Relaxed structures from a DFT study of V on Co's site at the basal ⟨a⟩ edge dislocation in Co (P63/mmc)

They can include metastable forms and reference structures, such as a clean host or a free molecule. Learned potentials proposed many of the starting structures, and made any amorphous part.

The defect in the dipole's cell (Co743V, net moment 1230 μB), relaxed in RPBE with the first 504 atoms held:
744
Lattice="39.1538 0 0 0.0682 24.4975 2.1788 0 0 8.7151" pbc="T T T"
Co 9.427 5.296 0.511
Co 12.111 5.293 0.528
Co 4.012 5.225 0.642
Co 6.728 5.303 0.561
Co 14.832 5.261 0.603
Co 19.924 0.987 0.742
Co 1.569 1.085 0.725
Co 17.309 1.12 0.718
Co 4.181 1.202 0.7
Co 14.694 1.227 0.691
Co 6.795 1.272 0.68
Co 9.428 1.291 0.673
Co 12.07 1.279 0.676
Co 25.227 4.828 0.71
Co 27.77 4.785 0.712
Co 30.311 4.782 0.713
Co 32.853 4.818 0.712
Co 22.678 4.904 0.705
Co 35.397 4.888 0.71
Co 20.113 5.01 0.694
Co 37.952 4.985 0.704
Co 1.378 5.101 0.686
Co 17.511 5.135 0.667
Co 27.724 0.73 0.791
Co 25.126 0.775 0.777
Co 22.529 0.862 0.76
Co 5.88 9.446 0.857
Co 10.704 9.447 0.927
Co 8.297 9.457 0.914
Co 13.114 9.45 0.887
Co 8.098 3.301 1.234
Co 10.758 3.294 1.22
Co 2.815 3.167 1.345
Co 16.056 3.208 1.316
Co 5.452 3.277 1.287
Co 13.414 3.287 1.257
Co 29.032 2.748 1.447
Co 23.881 2.838 1.432
Co 26.457 2.773 1.443
Co 31.605 2.765 1.446
Co 34.178 2.823 1.438
Co 21.295 2.939 1.408
Co 36.756 2.914 1.421
Co 0.197 3.033 1.391
Co 18.688 3.068 1.37
Co 26.546 6.84 1.409
Co 29.05 6.818 1.407
Co 31.555 6.834 1.409
Co 24.046 6.899 1.417
Co 34.058 6.886 1.416
Co 21.556 6.989 1.432
Co 36.555 6.968 1.428
Co 39.034 7.077 1.449
Co 24.162 10.996 1.392
Co 21.711 11.099 1.433
Co 21.816 15.221 1.413
Co 19.091 7.109 1.463
Co 2.326 7.209 1.496
Co 16.668 7.256 1.538
Co 19.27 11.233 1.478
Co 16.831 11.371 1.524
Co 19.377 15.364 1.459
Co 16.923 15.485 1.489
Co 7.018 15.61 1.521
Co 9.498 15.634 1.53
Co 11.977 15.621 1.527
Co 14.454 15.571 1.511
Co 4.726 7.351 1.606
Co 4.603 11.448 1.552
Co 7.053 11.51 1.598
Co 9.497 11.519 1.625
Co 11.937 11.513 1.614
Co 14.385 11.471 1.573
Co 7.105 7.394 1.748
Co 14.284 7.38 1.679
Co 9.499 7.357 1.81
Co 11.901 7.366 1.789
Co 8.084 5.301 2.708
Co 10.768 5.293 2.689
Co 13.466 5.29 2.739
Co 2.685 5.163 2.847
Co 16.184 5.202 2.819
Co 5.364 5.279 2.782
Co 24.104 8.946 2.848
Co 26.58 8.887 2.831
Co 24.179 13.047 2.793
Co 21.736 13.16 2.842
Co 21.909 17.282 2.842
Co 23.828 0.813 2.948
Co 21.228 0.921 2.93
Co 0.264 1.021 2.915
Co 2.875 1.147 2.892
Co 18.617 1.054 2.909
Co 5.487 1.244 2.867
Co 16.001 1.18 2.883
Co 8.109 1.286 2.854
Co 10.75 1.288 2.852
Co 13.384 1.26 2.861
Co 26.499 4.802 2.89
Co 29.041 4.779 2.891
Co 31.582 4.795 2.891
Co 34.124 4.849 2.89
Co 23.953 4.862 2.887
Co 36.673 4.933 2.886
Co 0.084 5.042 2.875
Co 21.398 4.954 2.88
Co 18.818 5.07 2.862
Co 21.639 9.041 2.872
Co 19.189 9.169 2.905
Co 2.234 9.27 2.934
Co 19.297 13.301 2.887
Co 16.854 13.429 2.932
Co 19.474 17.422 2.902
Co 17 17.535 2.927
Co 14.507 17.618 2.94
Co 6.996 17.656 2.944
Co 9.501 17.681 2.947
Co 12.005 17.668 2.946
Co 17.234 21.588 2.938
Co 4.356 21.657 2.92
Co 6.929 21.723 2.91
Co 12.077 21.736 2.91
Co 14.652 21.68 2.919
Co 9.502 21.751 2.907
Co 26.424 0.747 2.964
Co 16.754 9.315 2.956
Co 4.665 9.403 2.997
Co 14.325 9.43 3.032
Co 4.591 13.5 2.958
Co 14.402 13.522 2.971
Co 7.047 13.562 2.987
Co 9.499 13.581 2.998
Co 11.949 13.57 2.994
Co 22.46 21.324 3.022
Co 19.834 21.465 2.972
Co 9.501 9.449 3.107
Co 7.091 9.462 3.068
Co 11.908 9.45 3.091
Co 6.774 3.299 3.437
Co 9.428 3.297 3.399
Co 12.088 3.293 3.412
Co 1.503 3.099 3.549
Co 17.375 3.14 3.523
Co 4.133 3.23 3.496
Co 14.736 3.26 3.465
Co 25.169 2.801 3.617
Co 27.744 2.755 3.625
Co 30.319 2.752 3.626
Co 32.892 2.789 3.622
Co 22.59 2.884 3.6
Co 35.466 2.864 3.609
Co 19.995 3.001 3.57
Co 38.051 2.971 3.586
Co 27.798 6.824 3.586
Co 30.302 6.821 3.586
Co 22.799 6.94 3.602
Co 25.295 6.865 3.591
Co 32.807 6.855 3.591
Co 35.308 6.923 3.6
Co 20.319 7.046 3.622
Co 37.798 7.02 3.615
Co 1.109 7.141 3.646
Co 22.936 11.042 3.591
Co 25.389 10.961 3.555
Co 20.49 11.164 3.634
Co 23.031 15.149 3.56
Co 20.598 15.294 3.617
Co 15.861 19.616 3.647
Co 5.689 19.667 3.643
Co 8.231 19.712 3.642
Co 10.772 19.718 3.642
Co 13.314 19.685 3.644
Co 21.213 23.411 3.63
Co 18.601 23.545 3.607
Co 3.012 23.633 3.595
Co 5.606 23.722 3.579
Co 13.402 23.739 3.573
Co 15.998 23.662 3.589
Co 8.2 23.768 3.565
Co 10.802 23.773 3.561
Co 17.873 7.18 3.671
Co 3.531 7.281 3.721
Co 18.051 11.304 3.68
Co 3.38 11.396 3.708
Co 15.61 11.429 3.727
Co 18.152 15.428 3.654
Co 15.69 15.533 3.68
Co 5.779 15.585 3.692
Co 8.258 15.627 3.706
Co 10.738 15.632 3.709
Co 13.216 15.601 3.699
Co 23.664 19.266 3.73
Co 21.01 19.397 3.677
Co 18.421 19.517 3.656
Co 23.829 23.294 3.657
Co 15.473 7.331 3.782
Co 5.828 11.487 3.755
Co 8.277 11.519 3.794
Co 10.717 11.517 3.803
Co 13.16 11.499 3.775
Co 5.916 7.396 3.861
Co 13.095 7.382 3.925
Co 8.299 7.373 3.97
Co 10.701 7.354 3.988
Co 6.728 5.302 4.919
Co 9.427 5.296 4.868
Co 12.111 5.294 4.886
Co 14.694 1.227 5.049
Co 6.795 1.272 5.037
Co 9.428 1.291 5.031
Co 12.07 1.279 5.034
Co 1.378 5.101 5.043
Co 17.511 5.135 5.024
Co 4.011 5.226 4.999
Co 14.831 5.261 4.96
Co 25.342 8.911 5.017
Co 27.82 8.871 5.004
Co 22.87 8.989 5.038
Co 22.956 13.097 4.997
Co 20.517 13.23 5.044
Co 23.109 17.205 4.966
Co 27.724 0.73 5.149
Co 25.126 0.775 5.135
Co 22.529 0.862 5.118
Co 19.924 0.987 5.099
Co 1.569 1.085 5.083
Co 17.309 1.12 5.075
Co 4.181 1.202 5.058
Co 25.227 4.828 5.067
Co 27.77 4.785 5.07
Co 30.311 4.782 5.07
Co 32.853 4.818 5.07
Co 22.678 4.904 5.063
Co 35.397 4.888 5.068
Co 20.113 5.01 5.052
Co 37.952 4.985 5.061
Co 20.412 9.102 5.065
Co 1.014 9.201 5.09
Co 17.97 9.241 5.106
Co 3.45 9.34 5.14
Co 18.077 13.368 5.088
Co 15.628 13.481 5.131
Co 20.697 17.355 5.057
Co 18.241 17.482 5.096
Co 5.744 17.63 5.119
Co 13.257 17.647 5.123
Co 15.755 17.58 5.113
Co 8.248 17.673 5.125
Co 10.753 17.679 5.126
Co 18.531 21.53 5.132
Co 15.941 21.639 5.106
Co 5.642 21.695 5.093
Co 8.215 21.742 5.087
Co 10.789 21.749 5.087
Co 13.364 21.713 5.092
Co 5.88 9.446 5.214
Co 15.539 9.382 5.171
Co 13.114 9.45 5.245
Co 5.819 13.536 5.153
Co 8.274 13.576 5.174
Co 10.724 13.579 5.176
Co 13.175 13.552 5.164
Co 23.78 21.263 5.231
Co 21.144 21.395 5.174
Co 10.704 9.447 5.285
Co 8.297 9.457 5.272
Co 5.452 3.278 5.645
Co 8.099 3.301 5.591
Co 10.759 3.294 5.577
Co 13.414 3.287 5.615
Co 0.197 3.033 5.748
Co 18.688 3.068 5.727
Co 2.815 3.167 5.703
Co 16.056 3.208 5.674
Co 24.162 10.996 5.749
Co 6.902 23.75 5.75
Co 9.5 23.775 5.739
Co 12.103 23.761 5.744
Co 29.031 2.748 5.805
Co 23.881 2.838 5.789
Co 26.457 2.773 5.801
Co 31.605 2.765 5.803
Co 34.178 2.823 5.795
Co 21.295 2.939 5.766
Co 36.756 2.914 5.778
Co 26.546 6.84 5.767
Co 29.05 6.818 5.765
Co 31.555 6.834 5.767
Co 24.046 6.899 5.774
Co 34.058 6.886 5.774
Co 21.556 6.989 5.789
Co 36.555 6.968 5.786
Co 19.091 7.109 5.82
Co 39.034 7.077 5.806
Co 21.711 11.099 5.791
Co 19.27 11.233 5.835
Co 21.816 15.221 5.771
Co 19.377 15.364 5.816
Co 16.923 15.485 5.847
Co 19.71 19.459 5.843
Co 17.138 19.57 5.829
Co 6.96 19.694 5.821
Co 9.501 19.72 5.82
Co 12.043 19.706 5.822
Co 14.587 19.655 5.824
Co 22.522 23.348 5.822
Co 25.137 23.254 5.847
Co 19.906 23.478 5.797
Co 17.298 23.608 5.777
Co 4.309 23.683 5.766
Co 14.7 23.706 5.76
Co 2.326 7.209 5.854
Co 16.668 7.256 5.895
Co 4.603 11.448 5.91
Co 16.831 11.371 5.882
Co 14.385 11.471 5.93
Co 7.018 15.61 5.879
Co 9.498 15.634 5.888
Co 11.977 15.621 5.884
Co 14.454 15.571 5.869
Co 22.325 19.331 5.877
Co 4.726 7.352 5.964
Co 14.284 7.38 6.036
Co 7.053 11.51 5.956
Co 9.497 11.519 5.982
Co 11.937 11.513 5.972
Co 7.105 7.393 6.106
Co 11.901 7.366 6.147
Co 9.498 7.357 6.167
Co 10.768 5.293 7.047
Co 5.364 5.28 7.14
Co 8.084 5.301 7.065
Co 13.467 5.29 7.097
Co 2.875 1.147 7.249
Co 5.487 1.244 7.225
Co 16.001 1.18 7.24
Co 8.109 1.286 7.211
Co 10.75 1.288 7.21
Co 13.385 1.26 7.218
Co 26.499 4.802 7.247
Co 29.041 4.779 7.249
Co 31.582 4.795 7.249
Co 34.124 4.849 7.248
Co 23.953 4.862 7.244
Co 36.673 4.933 7.244
Co 0.084 5.042 7.233
Co 21.398 4.954 7.237
Co 18.818 5.07 7.22
Co 2.685 5.163 7.205
Co 16.184 5.202 7.176
Co 24.104 8.946 7.205
Co 26.58 8.887 7.188
Co 21.639 9.041 7.229
Co 24.179 13.047 7.151
Co 21.736 13.16 7.199
Co 19.297 13.3 7.245
Co 21.909 17.282 7.2
Co 26.424 0.747 7.322
Co 23.828 0.813 7.305
Co 21.228 0.921 7.288
Co 0.264 1.021 7.273
Co 18.617 1.054 7.266
Co 19.189 9.169 7.262
Co 2.234 9.27 7.291
Co 16.754 9.314 7.314
Co 16.854 13.429 7.289
Co 4.591 13.5 7.315
Co 14.402 13.522 7.328
Co 7.047 13.562 7.345
Co 19.474 17.422 7.259
Co 17.001 17.535 7.285
Co 14.507 17.618 7.297
Co 6.996 17.656 7.302
Co 9.501 17.681 7.305
Co 12.005 17.668 7.304
Co 19.834 21.465 7.33
Co 17.234 21.588 7.296
Co 4.356 21.658 7.278
Co 6.929 21.723 7.268
Co 12.077 21.736 7.267
Co 14.652 21.68 7.276
Co 9.502 21.751 7.265
Co 4.665 9.403 7.354
Co 14.325 9.43 7.389
Co 7.091 9.461 7.426
Co 11.908 9.45 7.449
Co 9.499 13.581 7.356
Co 11.949 13.57 7.351
Co 22.461 21.324 7.38
Co 9.501 9.449 7.464
Co 6.773 3.299 7.794
Co 9.428 3.296 7.756
Co 12.088 3.293 7.769
Co 14.736 3.26 7.823
Co 19.995 3.001 7.927
Co 38.051 2.971 7.944
Co 1.503 3.099 7.906
Co 17.375 3.14 7.881
Co 4.133 3.23 7.853
Co 27.798 6.824 7.944
Co 30.302 6.821 7.944
Co 25.295 6.865 7.948
Co 32.807 6.855 7.948
Co 22.936 11.042 7.948
Co 25.389 10.961 7.912
Co 23.031 15.149 7.917
Co 5.605 23.722 7.937
Co 13.402 23.739 7.93
Co 15.998 23.662 7.947
Co 8.2 23.768 7.922
Co 10.802 23.773 7.919
Co 25.169 2.801 7.975
Co 27.744 2.755 7.982
Co 30.319 2.752 7.983
Co 32.892 2.789 7.979
Co 22.59 2.884 7.958
Co 35.466 2.864 7.967
Co 22.799 6.94 7.959
Co 35.308 6.923 7.958
Co 20.319 7.046 7.98
Co 37.798 7.02 7.973
Co 1.109 7.141 8.003
Co 17.873 7.18 8.028
Co 20.49 11.164 7.992
Co 18.051 11.304 8.037
Co 20.598 15.294 7.975
Co 18.152 15.428 8.011
Co 15.69 15.532 8.037
Co 5.779 15.585 8.049
Co 21.01 19.397 8.035
Co 18.421 19.517 8.013
Co 15.861 19.616 8.005
Co 5.689 19.667 8
Co 8.231 19.712 7.999
Co 10.772 19.718 8
Co 13.314 19.685 8.001
Co 23.829 23.294 8.014
Co 21.214 23.411 7.987
Co 18.601 23.545 7.965
Co 3.012 23.633 7.953
Co 3.531 7.281 8.078
Co 15.473 7.33 8.139
Co 3.38 11.396 8.066
Co 15.61 11.429 8.085
Co 5.828 11.487 8.112
Co 13.16 11.5 8.132
Co 8.258 15.627 8.063
Co 10.738 15.632 8.067
Co 13.216 15.601 8.056
Co 23.664 19.265 8.088
Co 5.916 7.397 8.218
Co 8.276 11.519 8.152
Co 10.717 11.517 8.16
Co 8.298 7.372 8.327
Co 10.701 7.354 8.346
Co 13.095 7.382 8.282
Co 23.109 17.205 9.323
Co 25.342 8.911 9.374
Co 27.82 8.871 9.362
Co 22.87 8.989 9.395
Co 20.412 9.102 9.423
Co 1.014 9.201 9.448
Co 22.956 13.097 9.354
Co 20.517 13.23 9.401
Co 18.077 13.368 9.446
Co 20.697 17.355 9.415
Co 5.642 21.695 9.45
Co 8.215 21.742 9.444
Co 10.789 21.749 9.444
Co 13.364 21.713 9.449
Co 17.97 9.241 9.464
Co 3.45 9.34 9.498
Co 15.539 9.382 9.529
Co 5.819 13.536 9.511
Co 15.628 13.481 9.489
Co 8.274 13.576 9.531
Co 10.724 13.579 9.534
Co 13.175 13.551 9.521
Co 18.241 17.482 9.453
Co 5.744 17.63 9.477
Co 13.257 17.647 9.48
Co 15.755 17.58 9.471
Co 8.248 17.673 9.482
Co 10.753 17.679 9.484
Co 21.144 21.395 9.532
Co 18.531 21.53 9.49
Co 15.941 21.639 9.463
Co 23.78 21.263 9.588
Co 17.298 23.608 10.134
Co 4.309 23.683 10.124
Co 6.902 23.75 10.108
Co 14.7 23.706 10.117
Co 9.5 23.776 10.097
Co 12.103 23.761 10.102
Co 22.325 19.33 10.234
Co 19.71 19.459 10.2
Co 17.138 19.57 10.187
Co 6.96 19.694 10.178
Co 9.501 19.72 10.178
Co 12.043 19.706 10.179
Co 14.587 19.655 10.181
Co 22.522 23.348 10.18
Co 25.137 23.254 10.204
Co 19.906 23.478 10.154
Co 38.116 0.957 0.746
Co 30.327 0.726 0.792
Co 32.924 0.762 0.778
Co 35.516 0.842 0.763
Co 24.245 15.089 1.342
Co 26.615 10.937 1.365
Co 29.065 10.919 1.357
Co 31.516 10.928 1.363
Co 33.972 10.981 1.389
Co 36.426 11.075 1.426
Co 36.326 15.204 1.414
Co 38.872 11.2 1.465
Co 2.159 11.333 1.507
Co 38.773 15.332 1.453
Co 2.072 15.454 1.482
Co 4.541 15.549 1.504
Co 29.063 17.145 2.545
Co 26.673 17.123 2.583
Co 31.457 17.112 2.583
Co 26.628 12.99 2.748
Co 29.069 12.98 2.73
Co 31.51 12.978 2.746
Co 24.296 17.138 2.714
V 33.854 17.125 2.71
Co 29.059 8.865 2.824
Co 31.539 8.88 2.83
Co 34.017 8.931 2.846
Co 33.962 13.04 2.791
Co 36.41 13.131 2.835
Co 36.254 17.257 2.847
Co 34.22 0.796 2.949
Co 36.815 0.896 2.934
Co 36.488 9.018 2.867
Co 38.945 9.135 2.894
Co 38.849 13.267 2.879
Co 2.139 13.396 2.919
Co 38.689 17.392 2.898
Co 2.003 17.506 2.922
Co 4.495 17.596 2.936
Co 1.776 21.558 2.939
Co 29.026 0.723 2.972
Co 31.626 0.739 2.964
Co 35.71 21.305 3.017
Co 38.332 21.436 2.972
Co 25.102 21.222 3.082
Co 27.754 21.205 3.128
Co 30.418 21.197 3.129
Co 33.071 21.204 3.078
Co 27.868 15.049 3.435
Co 30.274 15.047 3.432
Co 27.841 10.923 3.538
Co 30.29 10.919 3.537
Co 32.682 15.03 3.488
Co 25.457 15.053 3.483
Co 32.744 10.951 3.552
Co 35.199 11.023 3.585
Co 37.651 11.134 3.625
Co 35.13 15.114 3.564
Co 37.557 15.265 3.611
Co 0.847 15.396 3.648
Co 3.144 19.59 3.646
Co 36.957 23.384 3.634
Co 0.412 23.512 3.613
Co 0.94 11.266 3.665
Co 3.306 15.505 3.672
Co 34.517 19.257 3.735
Co 37.156 19.372 3.674
Co 0.588 19.488 3.655
Co 26.449 23.227 3.675
Co 29.089 23.207 3.68
Co 31.729 23.216 3.675
Co 34.345 23.276 3.658
Co 26.392 19.205 3.811
Co 29.082 19.205 3.845
Co 31.792 19.186 3.803
Co 27.871 17.14 4.733
Co 30.272 17.133 4.731
Co 25.486 17.112 4.818
Co 32.656 17.089 4.836
Co 25.404 13.011 4.948
Co 27.85 12.983 4.913
Co 30.29 12.979 4.912
Co 32.737 12.994 4.949
Co 30.298 8.867 5.004
Co 32.778 8.901 5.016
Co 35.255 8.97 5.035
Co 35.186 13.07 4.996
Co 37.628 13.2 5.036
Co 35.055 17.183 4.988
Co 30.327 0.725 5.149
Co 32.924 0.762 5.136
Co 35.516 0.841 5.12
Co 38.116 0.957 5.104
Co 37.719 9.072 5.058
Co 0.916 13.333 5.078
Co 3.364 13.452 5.117
Co 37.463 17.326 5.051
Co 0.764 17.452 5.092
Co 3.246 17.554 5.109
Co 0.479 21.499 5.133
Co 3.067 21.612 5.107
Co 34.386 21.248 5.233
Co 37.022 21.369 5.172
Co 26.425 21.207 5.288
Co 29.084 21.203 5.313
Co 31.744 21.193 5.284
Co 26.666 15.046 5.633
Co 31.48 15.036 5.634
Co 29.073 15.051 5.606
Co 26.615 10.937 5.722
Co 29.065 10.918 5.714
Co 31.515 10.928 5.72
Co 33.972 10.977 5.745
Co 24.245 15.088 5.7
Co 33.906 15.074 5.688
Co 36.427 11.073 5.783
Co 38.873 11.199 5.824
Co 36.338 15.195 5.765
Co 38.775 15.332 5.811
Co 2.074 15.454 5.84
Co 38.45 19.429 5.842
Co 1.867 19.541 5.828
Co 4.417 19.632 5.823
Co 33.037 23.24 5.847
Co 35.651 23.325 5.825
Co 38.263 23.448 5.802
Co 1.713 23.575 5.782
Co 2.16 11.333 5.865
Co 4.541 15.549 5.861
Co 33.143 19.203 5.945
Co 35.841 19.309 5.877
Co 27.767 23.213 5.858
Co 30.411 23.208 5.857
Co 25.026 19.218 5.951
Co 27.74 19.206 6.015
Co 30.425 19.199 6.01
Co 26.676 17.124 6.94
Co 29.072 17.144 6.902
Co 31.464 17.112 6.948
Co 26.628 12.99 7.106
Co 29.069 12.98 7.087
Co 31.51 12.98 7.105
Co 33.962 13.029 7.149
Co 24.298 17.137 7.071
Co 33.851 17.119 7.07
Co 29.059 8.865 7.181
Co 31.539 8.88 7.188
Co 34.017 8.93 7.204
Co 36.488 9.019 7.224
Co 36.409 13.132 7.194
Co 38.848 13.267 7.237
Co 36.252 17.255 7.19
Co 29.026 0.724 7.33
Co 31.626 0.739 7.322
Co 34.22 0.797 7.306
Co 36.815 0.897 7.291
Co 38.945 9.135 7.251
Co 2.139 13.396 7.276
Co 38.683 17.392 7.256
Co 2.001 17.506 7.28
Co 4.494 17.596 7.293
Co 38.329 21.434 7.33
Co 1.775 21.558 7.297
Co 25.101 21.222 7.439
Co 33.065 21.207 7.438
Co 35.708 21.302 7.378
Co 27.754 21.205 7.486
Co 30.414 21.2 7.482
Co 30.277 15.044 7.795
Co 32.691 15.039 7.834
Co 25.458 15.054 7.841
Co 27.87 15.05 7.791
Co 27.841 10.923 7.895
Co 30.29 10.92 7.895
Co 32.744 10.949 7.909
Co 35.2 11.022 7.942
Co 35.121 15.126 7.907
Co 37.651 11.135 7.983
Co 0.94 11.266 8.022
Co 37.552 15.265 7.971
Co 0.845 15.396 8.005
Co 3.306 15.506 8.03
Co 37.148 19.368 8.037
Co 0.584 19.487 8.012
Co 3.143 19.59 8.003
Co 26.449 23.228 8.032
Co 29.088 23.208 8.038
Co 31.727 23.219 8.033
Co 34.344 23.275 8.016
Co 36.957 23.383 7.992
Co 0.411 23.512 7.971
Co 34.499 19.248 8.079
Co 26.389 19.205 8.167
Co 29.081 19.205 8.202
Co 31.764 19.198 8.164
Co 27.869 17.14 9.088
Co 30.27 17.136 9.095
Co 25.486 17.112 9.175
Co 32.647 17.096 9.152
Co 25.404 13.011 9.306
Co 27.85 12.983 9.27
Co 30.289 12.981 9.271
Co 32.734 12.995 9.303
Co 35.189 13.072 9.349
Co 35.044 17.181 9.303
Co 30.298 8.867 9.362
Co 32.779 8.901 9.373
Co 35.254 8.971 9.392
Co 37.719 9.073 9.416
Co 37.627 13.204 9.396
Co 0.915 13.333 9.435
Co 37.459 17.326 9.413
Co 0.761 17.452 9.448
Co 3.364 13.452 9.475
Co 3.246 17.554 9.466
Co 37.02 21.364 9.532
Co 0.478 21.498 9.49
Co 3.067 21.611 9.465
Co 26.425 21.207 9.645
Co 31.737 21.204 9.643
Co 34.389 21.246 9.583
Co 29.084 21.203 9.672
Co 26.668 15.046 9.99
Co 31.491 15.044 9.992
Co 29.075 15.051 9.964
Co 33.904 15.061 10.04
Co 1.713 23.574 10.14
Co 35.82 19.297 10.239
Co 38.448 19.429 10.199
Co 1.866 19.541 10.185
Co 4.417 19.632 10.18
Co 27.766 23.214 10.215
Co 30.408 23.21 10.217
Co 33.038 23.24 10.205
Co 35.651 23.326 10.182
Co 38.261 23.447 10.159
Co 25.027 19.218 10.309
Co 33.127 19.219 10.286
Co 27.736 19.206 10.371
Co 30.425 19.202 10.373
